Relaxed point defects in MoN2Zn (P63mc)

Each is one defect in a periodic cell, named by the atoms that it adds and removes. Nearby atoms may have rearranged, and its site needn't be the most stable one. Unless it was free, the lattice is the bulk crystal's, which may come from another functional.

One interstitial N atom (Mo24N49Zn24, charge -2, atomic moments summing to 0.8 μB), loosely relaxed in r2SCAN:
97
Lattice="8.781 5.0697 0 0 10.1394 0 0 0 11.2686" pbc="T T T"
N 0.002 1.725 1.187
N 5.85 6.76 1.248
N 1.493 9.278 1.19
N 7.286 14.344 1.184
N 2.929 1.69 1.255
N 1.464 4.216 1.276
N 4.397 4.232 1.273
N 2.917 6.762 1.275
N 4.384 9.3 1.276
N 7.314 9.283 1.273
N 5.861 11.832 1.276
N 8.78 11.825 1.253
Zn 2.945 3.379 2.493
Zn 5.897 3.409 2.487
Zn 1.453 5.895 2.495
Zn 4.374 5.932 2.493
Zn 7.261 5.95 2.465
Zn 0 8.39 2.47
Zn 8.777 8.401 2.489
Zn 2.885 8.472 2.492
Zn 5.828 8.451 2.494
Zn 1.505 11.006 2.473
Zn 4.397 11.003 2.496
Zn 7.32 10.964 2.492
N 8.76 5.069 3.379
N -0.001 3.368 4.378
N 2.959 3.413 4.381
N 5.864 3.385 4.377
N 1.478 5.871 4.384
N 4.346 5.927 4.383
N 7.003 6.099 4.389
N 0.007 8.093 4.393
N 2.919 8.453 4.382
N 5.822 8.481 4.383
N 7.305 10.938 4.381
N 4.436 10.992 4.385
N 1.768 11.155 4.393
Mo 8.773 5.069 5.167
Mo 1.517 2.567 5.6
Mo 0.004 5.039 5.602
Mo 2.93 5.069 5.608
Mo 5.799 5.095 5.595
Mo 1.47 7.54 5.605
Mo 4.367 7.619 5.604
Mo 7.268 7.639 5.598
Mo 5.857 10.136 5.609
Mo 2.985 10.165 5.605
Mo 7.317 12.611 5.598
Mo 4.417 12.686 5.6
N 0.003 3.373 6.931
N 2.942 3.389 6.937
N 1.472 5.893 6.942
N 4.377 5.917 6.942
N 7.312 5.917 6.861
N 0.003 8.437 6.867
N 2.924 8.45 6.936
N 5.843 8.459 6.944
N 1.478 10.989 6.872
N 4.412 10.986 6.939
N 7.317 10.966 6.939
N 5.861 13.52 6.929
Zn 0.001 1.611 8.062
Zn 1.451 4.204 8.125
Zn 4.415 4.216 8.123
Zn 7.385 4.263 8.062
Zn 5.878 6.745 8.105
Zn 0.001 6.784 8.107
Zn 2.923 6.78 8.126
Zn 1.395 9.334 8.065
Zn 4.369 9.289 8.126
Zn 7.335 9.277 8.124
Zn 2.906 11.815 8.108
Zn 5.863 11.851 8.123
N 0 1.702 9.957
N 2.934 1.693 9.99
N 1.462 4.236 10.003
N 4.379 4.222 10.001
N -0.001 6.752 9.99
N 2.931 6.752 10.003
N 5.842 6.765 9.989
N 1.468 9.291 9.959
N 4.399 9.294 10.003
N 7.313 9.303 10.002
N 5.842 11.823 10.001
N 7.306 14.356 9.956
Mo 1.463 2.54 11.187
Mo 4.39 2.538 11.214
Mo 2.925 5.067 11.218
Mo 5.852 5.066 11.184
Mo 8.776 5.071 11.184
Mo 1.468 7.607 11.188
Mo 4.383 7.608 11.214
Mo 7.319 7.604 11.185
Mo 2.928 10.133 11.188
Mo 5.855 10.141 11.218
Mo 8.776 10.137 11.214
Mo 7.31 12.671 11.187

One interstitial Zn atom (Mo24N48Zn25, charge +1, atomic moments summing to 0.8 μB), loosely relaxed in r2SCAN:
97
Lattice="8.781 5.0697 0 0 10.1394 0 0 0 11.2686" pbc="T T T"
N 1.448 4.247 1.273
N 4.411 4.244 1.275
N 0.003 6.761 1.259
N 2.929 6.771 1.276
N 5.856 6.758 1.259
N 8.756 6.762 1.275
N 1.458 9.268 1.273
N 4.399 9.269 1.272
N 7.329 9.288 1.278
N 2.93 11.827 1.256
N 5.879 11.836 1.275
N 7.308 14.357 1.273
Zn 0.072 3.34 2.494
Zn 5.786 3.341 2.495
Zn 2.928 3.942 2.537
Zn 7.187 5.857 2.497
Zn 1.445 6.065 2.499
Zn 4.411 6.063 2.498
Zn 5.978 8.358 2.497
Zn 2.929 8.528 2.493
Zn 0.988 10.705 2.534
Zn 4.879 10.7 2.539
Zn 7.455 10.928 2.495
Zn 8.662 13.435 2.498
Zn 2.93 1.694 3.263
N 0.006 3.377 4.385
N 2.926 3.387 4.375
N 1.465 5.918 4.381
N 4.389 5.918 4.38
N 7.312 5.908 4.382
N 5.858 8.446 4.379
N 2.925 8.454 4.385
N 1.459 10.978 4.372
N 4.396 10.981 4.375
N 7.318 10.98 4.378
N 5.849 13.513 4.386
N 8.777 13.519 4.381
Mo 1.445 2.542 5.624
Mo 4.405 2.544 5.623
Mo 0 5.069 5.592
Mo 2.93 5.079 5.599
Mo 5.85 5.066 5.594
Mo 8.772 5.064 5.598
Mo 1.461 7.604 5.593
Mo 4.392 7.609 5.592
Mo 7.322 7.601 5.592
Mo 2.929 10.118 5.623
Mo 5.864 10.13 5.599
Mo 7.318 12.667 5.593
N 2.927 3.385 6.927
N 1.469 5.912 6.915
N 4.391 5.915 6.917
N 7.32 5.908 6.915
N 2.927 8.446 6.924
N 5.858 8.449 6.914
N 8.779 8.45 6.922
N 1.459 10.979 6.927
N 4.396 10.98 6.927
N 7.316 10.977 6.914
N 5.856 13.516 6.924
N 8.78 13.518 6.917
Zn 0.004 1.688 8.144
Zn 1.467 4.222 8.145
Zn 4.391 4.224 8.144
Zn 0.002 6.755 8.127
Zn 2.932 6.757 8.131
Zn 5.86 6.759 8.128
Zn 1.464 9.295 8.143
Zn 4.395 9.294 8.143
Zn 7.319 9.292 8.134
Zn 5.856 11.825 8.144
Zn 7.322 14.361 8.131
Zn 2.928 11.829 8.151
N 0.002 1.69 10.017
N 2.925 1.693 10.028
N 1.465 4.228 10.019
N 4.39 4.226 10.016
N 7.313 4.222 10.005
N 0.002 6.76 10.004
N 2.927 6.765 10.005
N 5.856 6.761 10.005
N 1.463 9.297 10.016
N 4.392 9.296 10.017
N 7.321 9.292 10.008
N 5.853 11.83 10.017
Mo 1.479 2.529 11.242
Mo 4.377 2.528 11.237
Mo 0 5.068 11.21
Mo 2.929 5.079 11.208
Mo 5.853 5.07 11.209
Mo 8.773 5.066 11.207
Mo 1.464 7.608 11.21
Mo 4.389 7.606 11.21
Mo 7.322 7.604 11.21
Mo 5.862 10.137 11.209
Mo 2.929 10.156 11.235
Mo 7.316 12.674 11.21

One interstitial Mo atom (Mo25N48Zn24, charge +2), loosely relaxed in r2SCAN:
97
Lattice="8.781 5.0697 0 0 10.1394 0 0 0 11.2686" pbc="T T T"
N 1.467 4.182 1.236
N 4.431 4.241 1.237
N 0.003 6.703 1.183
N 8.779 6.703 1.222
N 2.898 6.777 1.24
N 5.803 6.788 1.176
N 1.412 9.321 1.225
N 4.356 9.314 1.236
N 7.321 9.254 1.24
N 5.892 11.849 1.235
N 2.979 11.857 1.185
N 7.365 14.389 1.213
Zn 0.004 3.241 2.449
Zn 3.055 3.502 2.448
Zn 4.23 5.935 2.444
Zn 2.819 8.514 2.446
Zn 7.266 10.831 2.443
Zn 6.001 3.465 2.457
Zn 1.552 5.723 2.452
Zn 5.74 8.62 2.451
Zn 4.578 11.035 2.451
Zn 6.687 6.337 2.743
Zn 2.105 11.33 2.734
Mo 8.759 5.057 2.791
Zn 0.062 7.685 2.76
N 2.914 3.361 4.331
N 1.441 5.934 4.329
N 4.409 5.916 4.33
N 5.859 8.426 4.329
N 8.778 8.438 4.347
N 2.91 8.458 4.346
N 4.365 10.988 4.331
N 7.326 11.003 4.33
N 1.392 0.811 4.407
N 5.859 3.383 4.35
N 7.373 5.874 4.409
N 8.768 13.596 4.413
Mo 4.385 2.535 5.545
Mo 2.923 5.073 5.537
Mo 4.384 7.604 5.543
Mo 5.85 10.137 5.538
Mo 8.775 10.138 5.544
Mo 1.452 2.542 5.581
Mo 5.847 5.055 5.583
Mo 1.472 7.608 5.584
Mo 7.324 7.613 5.583
Mo 2.926 10.128 5.582
Mo 7.301 12.678 5.585
Mo 8.776 5.071 5.672
N 1.473 0.852 6.926
N 2.931 3.388 6.862
N 5.84 3.372 6.886
N 1.465 5.901 6.863
N 4.376 5.916 6.86
N 7.304 5.921 6.929
N 2.931 8.446 6.883
N 5.844 8.456 6.86
N 8.78 8.459 6.883
N 4.401 10.984 6.864
N 7.311 10.971 6.863
N 8.779 13.504 6.928
Zn 1.47 4.228 8.097
Zn 4.374 4.229 8.097
Zn 7.291 4.213 8.12
Zn 0 6.734 8.1
Zn 2.925 6.75 8.095
Zn 5.827 6.773 8.098
Zn 8.775 6.784 8.121
Zn 1.478 9.283 8.122
Zn 4.395 9.297 8.095
Zn 7.304 9.301 8.097
Zn 2.946 11.838 8.099
Zn 5.852 11.816 8.097
N 0.001 1.697 9.984
N 2.937 1.699 9.972
N 1.462 4.22 9.973
N 4.392 4.229 9.972
N 0 6.746 9.972
N 2.919 6.76 9.971
N 5.844 6.766 9.969
N 1.465 9.294 9.986
N 4.384 9.3 9.971
N 7.314 9.29 9.973
N 5.858 11.833 9.972
N 7.315 14.36 9.982
Mo 1.468 2.523 11.182
Mo 2.929 5.069 11.168
Mo 5.865 5.082 11.177
Mo 8.779 5.071 11.189
Mo 1.453 7.607 11.183
Mo 4.362 7.62 11.175
Mo 7.312 7.59 11.179
Mo 2.919 10.149 11.183
Mo 5.853 10.14 11.168
Mo 8.78 10.11 11.175
Mo 4.418 12.689 11.173
Mo 7.332 12.676 11.18

One interstitial Mo atom (Mo25N48Zn24, charge +1, atomic moments summing to 0.9 μB), loosely relaxed in r2SCAN:
97
Lattice="8.781 5.0697 0 0 10.1394 0 0 0 11.2686" pbc="T T T"
N 1.466 4.182 1.236
N 4.431 4.243 1.238
N 0.001 6.702 1.178
N 8.78 6.716 1.212
N 2.895 6.78 1.24
N 5.804 6.788 1.175
N 1.42 9.317 1.208
N 4.354 9.315 1.237
N 7.319 9.254 1.24
N 2.977 11.857 1.182
N 5.891 11.851 1.236
N 7.354 14.383 1.201
Zn 3.053 3.501 2.448
Zn 4.236 5.939 2.444
Zn 2.8 8.525 2.45
Zn 7.267 10.834 2.444
Zn 0.005 3.227 2.451
Zn 6.013 3.471 2.459
Zn 1.548 5.729 2.452
Zn 5.741 8.61 2.451
Zn 4.572 11.033 2.451
Zn 6.71 6.315 2.727
Zn 0.055 7.706 2.742
Zn 2.09 11.328 2.726
Mo 8.769 15.194 2.794
N 2.911 3.362 4.334
N 1.444 5.934 4.332
N 4.409 5.913 4.332
N 5.861 8.427 4.331
N 8.779 8.439 4.349
N 2.912 8.456 4.349
N 4.366 10.986 4.334
N 7.324 11.005 4.333
N 1.411 0.816 4.42
N 5.858 3.382 4.352
N 7.363 5.881 4.419
N 8.774 13.576 4.425
Mo 4.383 2.533 5.549
Mo 2.924 5.073 5.541
Mo 4.386 7.602 5.546
Mo 5.851 10.135 5.54
Mo 8.775 10.14 5.548
Mo 1.45 2.542 5.588
Mo 5.846 5.053 5.587
Mo 1.475 7.607 5.592
Mo 7.326 7.615 5.586
Mo 2.928 10.125 5.59
Mo 7.301 12.679 5.591
Mo 8.776 5.069 5.665
N 1.47 0.848 6.932
N 2.932 3.389 6.869
N 5.837 3.37 6.892
N 1.466 5.901 6.869
N 4.377 5.915 6.866
N 7.306 5.92 6.93
N 2.936 8.442 6.892
N 5.845 8.455 6.865
N 8.779 8.463 6.89
N 4.402 10.983 6.869
N 7.31 10.97 6.869
N 8.78 13.507 6.934
Zn 1.469 4.23 8.098
Zn 4.373 4.227 8.098
Zn 7.297 4.216 8.116
Zn 2.925 6.75 8.097
Zn 5.828 6.772 8.096
Zn 8.776 6.777 8.118
Zn 1.472 9.287 8.121
Zn 4.396 9.296 8.097
Zn 7.305 9.302 8.098
Zn 2.947 11.839 8.097
Zn 5.849 11.817 8.098
Zn 8.78 11.803 8.097
N 2.941 1.701 9.967
N 1.462 4.22 9.971
N 4.393 4.229 9.97
N 7.314 4.224 9.976
N 2.919 6.761 9.97
N 5.839 6.77 9.965
N 8.78 6.764 9.979
N 1.464 9.295 9.982
N 4.384 9.301 9.97
N 7.313 9.29 9.971
N 5.856 11.834 9.969
N 8.78 11.811 9.966
Mo 1.47 2.522 11.176
Mo 4.419 2.552 11.172
Mo 2.929 5.071 11.169
Mo 5.863 5.084 11.172
Mo 8.778 5.07 11.183
Mo 1.449 7.606 11.175
Mo 4.36 7.621 11.173
Mo 7.311 7.591 11.174
Mo 5.852 10.141 11.168
Mo 8.779 10.107 11.172
Mo 2.918 10.153 11.176
Mo 7.332 12.675 11.174

N in place of one Zn atom (Mo24N49Zn23, charge -3), loosely relaxed in r2SCAN:
96
Lattice="8.781 5.0697 0 0 10.1394 0 0 0 11.2686" pbc="T T T"
Mo 1.455 2.528 0
N 1.481 4.24 1.313
N 4.411 4.217 1.254
N 5.847 6.746 1.262
N 8.777 6.723 1.316
N 2.952 6.777 1.256
N 1.47 9.264 1.257
N 4.362 9.287 1.254
N 7.291 9.311 1.311
N 2.928 11.816 1.265
N 5.822 11.849 1.253
N 8.777 11.846 1.253
N 7.304 14.336 1.256
Zn 8.773 8.463 2.43
Zn 2.952 3.38 2.463
Zn 5.846 3.38 2.506
Zn 4.398 5.922 2.482
Zn 7.301 5.888 2.475
Zn 1.472 5.951 2.457
Zn 2.928 8.448 2.507
Zn 5.82 8.449 2.464
Zn 1.47 10.958 2.474
Zn 4.376 10.992 2.48
Zn 7.302 11.024 2.457
Zn 8.776 13.519 2.5
N 2.966 3.339 4.321
N 7.296 5.817 4.333
N 1.477 5.921 4.317
N 5.806 8.406 4.322
N 8.774 8.388 4.263
N 1.477 10.887 4.333
N 4.374 10.95 4.348
N 7.295 10.989 4.317
N 4.397 5.876 4.353
N 2.929 8.4 4.384
N 5.846 13.473 4.383
N 8.778 13.471 4.375
Mo 1.481 2.467 5.478
Mo 2.909 5.028 5.527
Mo 7.289 7.534 5.481
Mo 5.86 10.098 5.521
Mo 8.778 10.104 5.464
Mo 5.844 5.03 5.588
Mo 1.467 7.564 5.588
Mo 4.404 7.557 5.59
Mo 2.934 10.097 5.583
Mo 4.37 12.628 5.587
Mo 7.309 12.635 5.584
Mo 8.779 15.173 5.572
N 8.777 8.354 6.578
N 2.862 3.368 6.836
N 1.426 5.84 6.84
N 4.353 5.835 6.833
N 7.318 5.882 6.818
N 5.908 8.442 6.833
N 4.425 10.91 6.831
N 7.345 10.91 6.844
N 1.463 10.951 6.815
N 2.928 8.399 6.938
N 5.847 13.469 6.934
N 8.778 13.48 6.922
N 8.775 8.284 7.948
Zn 4.302 4.178 8.07
Zn 7.291 4.247 8.07
Zn 3.266 6.778 8.145
Zn 1.467 9.312 8.07
Zn 4.438 9.293 8.069
Zn 5.575 11.833 8.125
Zn 8.779 11.789 8.077
Zn 1.569 4.429 8.22
Zn 7.173 9.47 8.208
Zn 1.503 1.84 8.506
Zn 7.285 6.901 8.518
N 2.864 1.699 9.966
N 4.375 4.232 9.975
N 7.319 4.225 9.974
N 2.925 6.745 9.99
N 5.9 6.764 9.967
N 1.45 9.291 9.974
N 4.394 9.3 9.976
N 5.842 11.814 9.987
N 8.774 11.807 9.982
N 1.487 4.243 10.098
N 8.776 6.701 10.052
N 7.279 9.316 10.091
Mo 4.365 2.536 11.175
Mo 2.943 5.076 11.237
Mo 5.858 5.071 11.184
Mo 1.464 7.599 11.186
Mo 4.407 7.604 11.178
Mo 2.912 10.142 11.186
Mo 5.829 10.147 11.238
Mo 8.774 10.147 11.244
Mo 7.306 12.671 11.187
Mo 8.779 15.189 11.227
Mo 7.315 7.602 11.267

N in place of one Mo atom (Mo23N49Zn24, charge -1), loosely relaxed in r2SCAN:
96
Lattice="8.781 5.0697 0 0 10.1394 0 0 0 11.2686" pbc="T T T"
N 1.462 4.269 1.241
N 2.931 6.738 1.234
N 5.856 6.755 1.246
N 4.421 9.278 1.246
N 7.299 9.318 1.231
N 8.772 11.842 1.243
N 2.908 1.686 1.291
N 4.321 4.22 1.264
N 7.183 4.152 1.32
N 5.813 11.78 1.26
N 8.774 6.944 1.37
N 1.613 9.205 1.375
Zn 1.322 0.769 2.394
Zn 7.421 5.844 2.375
Zn 8.766 13.652 2.38
Zn 2.88 3.377 2.482
Zn 5.826 3.369 2.495
Zn 4.427 5.897 2.467
Zn 1.448 5.968 2.473
Zn 2.964 8.412 2.518
Zn 5.886 8.419 2.473
Zn 8.759 8.507 2.519
Zn 4.358 10.961 2.481
Zn 7.312 11.036 2.467
N 1.47 0.853 4.323
N 7.311 5.921 4.319
N 8.78 13.51 4.323
N 0.001 3.409 4.39
N 2.925 3.391 4.367
N 5.831 3.366 4.373
N 1.459 5.916 4.366
N 4.389 5.921 4.363
N 2.949 8.437 4.391
N 5.853 8.448 4.364
N 4.396 10.979 4.365
N 7.318 10.98 4.362
Mo 0.002 0.001 5.534
Mo 1.467 2.534 5.562
Mo 2.927 5.08 5.578
Mo 5.861 5.068 5.563
Mo 1.461 7.61 5.569
Mo 4.394 7.603 5.591
Mo 7.32 7.601 5.567
Mo 2.925 10.144 5.562
Mo 5.855 10.137 5.578
Mo 8.779 10.145 5.592
Mo 4.386 12.671 5.58
Mo 7.317 12.68 5.564
N 1.472 0.853 6.86
N 0.002 3.366 6.916
N 2.925 3.38 6.899
N 5.856 3.383 6.894
N 1.46 5.923 6.911
N 4.402 5.911 6.907
N 7.329 5.905 6.882
N 5.858 8.444 6.91
N 2.913 8.46 6.918
N 4.385 10.985 6.899
N 7.316 10.992 6.911
N 8.777 13.535 6.883
Zn 0.022 1.669 8.089
Zn 2.939 1.703 8.128
Zn 1.476 4.22 8.117
Zn 4.41 4.226 8.12
Zn 5.874 6.744 8.121
Zn 2.926 6.762 8.114
Zn 1.456 9.328 8.087
Zn 4.389 9.31 8.116
Zn 7.32 9.29 8.112
Zn 5.86 11.848 8.12
Zn 8.779 11.855 8.119
Zn 7.336 14.374 8.152
N 0.122 1.499 9.996
N 2.927 1.696 10.015
N 7.162 4.146 10.015
N 1.435 4.213 9.999
N 4.337 4.213 10.002
N 5.894 6.729 10.004
N 2.897 6.792 9.998
N 4.359 9.288 9.998
N 7.324 9.266 9.997
N 1.357 9.503 9.992
N 5.81 11.805 10.001
N 8.768 11.891 10.001
N 0.615 0.359 10.679
Mo 4.357 2.526 11.217
Mo 5.832 5.009 11.206
Mo 2.898 5.077 11.194
Mo 1.441 7.632 11.225
Mo 4.394 7.589 11.196
Mo 7.323 7.59 11.223
Mo 5.834 10.122 11.193
Mo 8.77 10.165 11.193
Mo 7.249 12.704 11.205
Mo 1.451 2.542 11.255
Mo 2.921 10.141 11.254

N in place of one Mo atom (Mo23N49Zn24, charge -3), loosely relaxed in r2SCAN:
96
Lattice="8.781 5.0697 0 0 10.1394 0 0 0 11.2686" pbc="T T T"
N 2.943 1.701 1.271
N 4.355 4.222 1.258
N 1.478 4.255 1.259
N 2.941 6.727 1.26
N 5.83 6.771 1.272
N 4.425 9.295 1.26
N 7.299 9.322 1.258
N 5.835 11.799 1.26
N 8.778 11.806 1.272
N 7.187 4.149 1.38
N 8.779 6.909 1.381
N 1.6 9.214 1.381
Zn 7.442 5.841 2.384
Zn 0.003 8.595 2.382
Zn 1.336 10.906 2.383
Zn 2.897 3.372 2.47
Zn 5.828 3.369 2.51
Zn 1.462 5.941 2.471
Zn 4.41 5.896 2.471
Zn 2.956 8.429 2.511
Zn 5.877 8.437 2.472
Zn 8.775 8.474 2.511
Zn 4.366 10.968 2.47
Zn 7.308 11.011 2.47
N 1.471 0.85 4.325
N 7.307 5.923 4.325
N 0.001 8.439 4.325
N 0.001 3.407 4.387
N 2.931 3.383 4.364
N 5.831 3.366 4.386
N 1.462 5.912 4.365
N 4.389 5.918 4.365
N 2.949 8.439 4.389
N 5.849 8.45 4.365
N 4.394 10.987 4.364
N 7.319 10.982 4.364
Mo 8.778 5.069 5.546
Mo 1.465 2.529 5.566
Mo 4.388 2.533 5.589
Mo 0 5.071 5.59
Mo 2.927 5.073 5.577
Mo 5.859 5.07 5.567
Mo 1.46 7.607 5.568
Mo 4.389 7.604 5.593
Mo 7.319 7.603 5.568
Mo 2.923 10.145 5.567
Mo 5.855 10.138 5.577
Mo 7.323 12.678 5.567
N 1.464 0.845 6.874
N 0.003 3.356 6.919
N 2.928 3.377 6.906
N 1.461 5.917 6.907
N 4.396 5.915 6.906
N 7.318 5.915 6.873
N 0 8.448 6.874
N 5.856 8.445 6.907
N 2.907 8.462 6.922
N 4.388 10.985 6.906
N 7.321 10.987 6.906
N 5.875 13.529 6.917
Zn 1.473 4.219 8.119
Zn 4.401 4.232 8.116
Zn 5.878 6.749 8.124
Zn 0.004 6.781 8.127
Zn 2.925 6.76 8.118
Zn 1.451 9.305 8.15
Zn 4.39 9.301 8.119
Zn 7.318 9.289 8.116
Zn 2.914 11.82 8.128
Zn 5.867 11.831 8.117
Zn 0.005 1.679 8.151
Zn 7.332 14.369 8.151
N 2.92 1.688 10.006
N 1.446 4.181 9.994
N 4.428 4.234 9.991
N 2.889 6.786 9.993
N 5.848 6.761 10.001
N 4.348 9.31 9.995
N 7.322 9.253 9.991
N 8.778 11.832 10.005
N 5.883 11.866 9.991
N 7.563 4.371 10.067
N 8.776 6.468 10.066
N 1.207 9.441 10.063
N 0.001 10.138 10.476
Mo 1.466 2.503 11.249
Mo 4.402 2.542 11.201
Mo 2.925 5.07 11.19
Mo 5.87 5.098 11.245
Mo 1.428 7.607 11.248
Mo 4.375 7.608 11.201
Mo 7.3 7.571 11.244
Mo 5.851 10.143 11.19
Mo 8.773 10.124 11.2
Mo 2.906 10.166 11.248
Mo 7.346 12.683 11.252

N in place of one Mo atom (Mo23N49Zn24, charge -5), loosely relaxed in r2SCAN:
96
Lattice="8.781 5.0697 0 0 10.1394 0 0 0 11.2686" pbc="T T T"
N 4.335 4.171 1.273
N 1.482 4.262 1.256
N 0.002 6.747 1.282
N 2.974 6.714 1.272
N 5.869 6.701 1.286
N 1.613 9.209 1.336
N 4.452 9.243 1.28
N 7.305 9.337 1.254
N 2.903 11.77 1.286
N 5.81 11.789 1.275
N 7.178 14.281 1.332
N 8.778 7.095 1.567
Zn 0.006 8.594 2.332
Zn 1.318 0.775 2.351
Zn 7.46 5.848 2.353
Zn 2.868 3.307 2.466
Zn 5.825 3.364 2.489
Zn 4.435 5.865 2.464
Zn 1.478 5.994 2.469
Zn 2.962 8.424 2.49
Zn 5.911 8.371 2.467
Zn 4.342 10.935 2.461
Zn 7.3 11.06 2.468
Zn 8.78 8.683 2.591
N 7.293 5.92 4.294
N 1.474 10.988 4.294
N 8.778 13.496 4.284
N 2.92 3.381 4.358
N 1.461 5.903 4.365
N 4.376 5.904 4.355
N 2.957 8.42 4.364
N 5.855 8.449 4.36
N 8.777 8.497 4.429
N 4.401 10.972 4.353
N 7.317 10.97 4.363
N 5.818 13.491 4.36
Mo 5.854 5.057 5.538
Mo 2.921 10.13 5.537
Mo 7.313 12.679 5.547
Mo 8.774 15.199 5.488
Mo 1.465 2.526 5.558
Mo 0 5.079 5.606
Mo 2.924 5.067 5.584
Mo 1.461 7.609 5.551
Mo 4.397 7.59 5.581
Mo 7.31 7.597 5.563
Mo 5.853 10.131 5.583
Mo 4.379 12.659 5.576
N 7.297 5.885 6.829
N 1.479 10.957 6.83
N 8.777 13.53 6.845
N 0 3.378 6.926
N 2.922 3.362 6.913
N 1.467 5.929 6.917
N 4.406 5.901 6.901
N 5.855 8.432 6.914
N 2.916 8.452 6.885
N 4.371 10.97 6.899
N 7.311 10.993 6.916
N 5.86 13.517 6.88
Zn 0.005 1.584 7.997
Zn 2.934 1.693 8.144
Zn 1.474 4.204 8.136
Zn 4.45 4.226 8.124
Zn 0 6.792 8.115
Zn 2.917 6.802 8.126
Zn 5.875 6.754 8.138
Zn 4.335 9.299 8.12
Zn 7.312 9.274 8.137
Zn 5.875 11.886 8.125
Zn 7.499 4.335 8.208
Zn 1.316 9.402 8.2
N 8.776 7.027 9.85
N 1.465 4.245 10.014
N 4.343 4.17 10.005
N 2.975 6.713 10.002
N 5.931 6.691 10.016
N 1.681 9.158 9.991
N 4.448 9.244 9.996
N 7.317 9.322 10.016
N 2.854 11.76 10.019
N 5.805 11.791 10.002
N 8.778 11.855 9.991
N 7.112 14.224 9.989
N 8.769 6.032 10.762
Mo 1.372 2.55 11.243
Mo 5.848 4.967 11.197
Mo 2.936 5.057 11.218
Mo 1.492 7.593 11.199
Mo 4.446 7.556 11.211
Mo 7.406 7.621 11.242
Mo 2.942 10.032 11.2
Mo 5.846 10.13 11.217
Mo 8.778 10.171 11.213
Mo 4.335 12.632 11.216
Mo 7.288 12.664 11.204

N in place of one Mo atom (Mo23N49Zn24, charge -2, atomic moments summing to 0.9 μB), loosely relaxed in r2SCAN:
96
Lattice="8.781 5.0697 0 0 10.1394 0 0 0 11.2686" pbc="T T T"
N 1.463 4.266 1.245
N 2.932 6.737 1.244
N 4.423 9.281 1.248
N 7.297 9.317 1.243
N 2.913 1.686 1.289
N 7.178 4.149 1.332
N 4.324 4.218 1.265
N 5.845 6.753 1.257
N 5.814 11.784 1.264
N 8.769 11.831 1.257
N 8.779 6.949 1.379
N 1.624 9.205 1.385
Zn 1.321 0.767 2.39
Zn 7.423 5.845 2.366
Zn 8.77 13.654 2.369
Zn 2.882 3.377 2.476
Zn 5.827 3.371 2.495
Zn 4.423 5.894 2.465
Zn 1.444 5.969 2.47
Zn 2.969 8.409 2.52
Zn 5.886 8.412 2.47
Zn 8.759 8.508 2.52
Zn 4.361 10.96 2.477
Zn 7.308 11.031 2.465
N 1.473 0.855 4.321
N 7.31 5.921 4.316
N 8.779 13.516 4.319
N 2.923 3.388 4.362
N 5.831 3.369 4.371
N 1.46 5.915 4.364
N 4.384 5.922 4.362
N 2.949 8.435 4.391
N 5.851 8.45 4.364
N 8.779 8.482 4.391
N 4.392 10.983 4.363
N 7.317 10.98 4.361
Mo 0.004 0.007 5.534
Mo 1.462 2.535 5.563
Mo 4.387 2.537 5.578
Mo -0.001 5.077 5.593
Mo 2.924 5.073 5.578
Mo 5.856 5.071 5.562
Mo 1.456 7.609 5.567
Mo 4.393 7.605 5.593
Mo 7.318 7.601 5.567
Mo 2.924 10.142 5.562
Mo 5.851 10.138 5.577
Mo 7.318 12.679 5.561
N 1.475 0.854 6.865
N 0.002 3.364 6.919
N 2.924 3.377 6.902
N 5.856 3.383 6.89
N 1.46 5.922 6.908
N 4.4 5.91 6.905
N 7.328 5.905 6.882
N 5.857 8.445 6.908
N 2.911 8.46 6.919
N 4.383 10.987 6.901
N 7.314 10.995 6.905
N 8.776 13.537 6.883
Zn 0.02 1.669 8.092
Zn 2.941 1.702 8.132
Zn 1.476 4.222 8.119
Zn 4.415 4.228 8.122
Zn 5.872 6.746 8.12
Zn 2.927 6.76 8.112
Zn 1.454 9.326 8.091
Zn 4.39 9.311 8.116
Zn 7.317 9.297 8.109
Zn 5.865 11.853 8.121
Zn 8.777 11.853 8.119
Zn 7.334 4.234 8.156
N 0.117 1.495 9.997
N 2.93 1.696 10.017
N 7.163 4.148 10.014
N 1.436 4.212 9.999
N 4.34 4.216 10
N 5.881 6.728 9.999
N 2.902 6.79 9.99
N 4.364 9.293 9.995
N 7.324 9.27 9.987
N 1.352 9.499 9.994
N 5.817 11.81 9.999
N 8.763 11.878 9.996
N 0.611 0.354 10.678
Mo 4.365 2.529 11.216
Mo 5.836 5.023 11.201
Mo 2.898 5.08 11.196
Mo 1.443 7.63 11.223
Mo 4.391 7.597 11.196
Mo 7.324 7.591 11.222
Mo 5.84 10.124 11.196
Mo 8.766 10.156 11.196
Mo 7.273 12.691 11.207
Mo 1.452 2.539 11.253
Mo 2.921 10.137 11.254
